Relaxed surfaces of HfMoNb2 (Fm-3m)

Miller indices refer to the conventional cell with roughly a = 6.6 Å. A slab's termination, or an adsorbate's site, needn't be the most stable one. Unless it was free, the lattice is the bulk crystal's, which may come from another functional.

A (110) slab (4 Hf, 4 Mo and 8 Nb atoms), relaxed in RPBE:
16
Lattice="4.716 0 0 0 6.6694 0 0 0 22.0739" pbc="T T F"
Hf 0 0 7.381
Nb 2.358 1.689 7.612
Nb 2.358 4.98 7.612
Mo 0 3.335 7.807
Mo 2.358 0 9.775
Nb 0 1.661 9.822
Nb 0 5.008 9.822
Hf 2.358 3.335 9.917
Hf 0 0 12.157
Nb 2.358 1.673 12.252
Mo 0 3.335 12.299
Nb 2.358 4.996 12.252
Mo 2.358 0 14.267
Nb 0 1.646 14.462
Nb 0 5.024 14.462
Hf 2.358 3.335 14.693

A (110) slab with H added as an adsorbate (1 H, 8 Hf, 8 Mo and 16 Nb atoms), relaxed in RPBE with the first 16 atoms held:
33
Lattice="4.716 6.6694 0 -4.716 6.6694 0 0 0 22.0739" pbc="T T F"
Hf 0 0 6.131
Hf 0 6.669 6.131
Nb -2.358 4.98 6.362
Nb 2.358 4.98 6.362
Nb -2.358 8.358 6.362
Nb 2.358 8.358 6.362
Mo 0 3.335 6.557
Mo 0 10.004 6.557
Mo -2.358 6.669 8.525
Mo 2.358 6.669 8.525
Nb 0 1.661 8.572
Nb 0 5.008 8.572
Nb 0 8.331 8.572
Nb 0 11.677 8.572
Hf -2.358 3.335 8.667
Hf 2.358 3.335 8.667
Hf -4.714 6.669 10.911
Hf 0.016 6.669 10.893
Mo -0.012 3.343 11.029
Nb -2.353 5.003 11.002
Nb 2.362 4.992 11.008
Nb -2.353 8.336 11.002
Nb 2.362 8.347 11.008
Mo -0.012 9.995 11.029
Mo 2.348 6.669 13.022
Mo -2.305 6.669 13.066
Nb -0.014 1.642 13.234
Nb -0.022 5.031 13.212
Nb -0.022 8.307 13.212
Nb -0.014 11.697 13.234
Hf 2.345 3.322 13.438
Hf 2.345 10.017 13.438
H -3.877 6.669 14.197

A (110) slab with H added as an adsorbate (1 H, 8 Hf, 8 Mo and 16 Nb atoms), relaxed in RPBE with the first 16 atoms held:
33
Lattice="4.716 6.6694 0 -4.716 6.6694 0 0 0 22.0739" pbc="T T F"
Hf 0 0 6.131
Hf 0 6.669 6.131
Nb -2.358 4.98 6.362
Nb 2.358 4.98 6.362
Nb -2.358 8.358 6.362
Nb 2.358 8.358 6.362
Mo 0 3.335 6.557
Mo 0 10.004 6.557
Mo -2.358 6.669 8.525
Mo 2.358 6.669 8.525
Nb 0 1.661 8.572
Nb 0 5.008 8.572
Nb 0 8.331 8.572
Nb 0 11.677 8.572
Hf -2.358 3.335 8.667
Hf 2.358 3.335 8.667
Hf -0.008 0.028 10.902
Hf -0.008 6.642 10.902
Nb -2.373 4.991 10.996
Nb 2.359 5.006 11
Nb -2.357 8.333 11
Nb 2.343 8.348 10.996
Mo 0.009 10.004 11.036
Mo 0.024 3.335 11.071
Mo -2.402 6.656 13.021
Mo 2.314 6.683 13.021
Nb 0.005 8.207 13.206
Nb 0.005 11.801 13.206
Nb 0.069 1.727 13.277
Nb 0.069 4.943 13.277
Hf -2.235 10.004 13.427
Hf 2.289 10.004 13.409
H -0.561 3.335 14.407

A (110) slab with H added as an adsorbate (1 H, 8 Hf, 8 Mo and 16 Nb atoms), relaxed in RPBE with the first 16 atoms held:
33
Lattice="4.716 6.6694 0 -4.716 6.6694 0 0 0 22.0739" pbc="T T F"
Hf 0 0 6.131
Hf 0 6.669 6.131
Nb -2.358 4.98 6.362
Nb 2.358 4.98 6.362
Nb -2.358 8.358 6.362
Nb 2.358 8.358 6.362
Mo 0 3.335 6.557
Mo 0 10.004 6.557
Mo -2.358 6.669 8.525
Mo 2.358 6.669 8.525
Nb 0 1.661 8.572
Nb 0 5.008 8.572
Nb 0 8.331 8.572
Nb 0 11.677 8.572
Hf -2.358 3.335 8.667
Hf 2.358 3.335 8.667
Hf -4.698 6.665 10.904
Hf 0.01 6.672 10.902
Mo -0.012 3.325 11.042
Nb -2.338 4.998 11.012
Nb 2.36 4.995 10.994
Nb -2.345 8.34 10.993
Nb 2.36 8.347 11.008
Mo -0.015 10.005 11.032
Mo 2.379 6.677 13.049
Mo -2.281 6.619 13.082
Nb -0.052 1.623 13.2
Nb 0.044 5.033 13.204
Nb -0.022 8.311 13.182
Nb -0.039 11.709 13.217
Hf 2.328 3.292 13.437
Hf -2.383 3.376 13.467
H -3.081 5.246 14.317
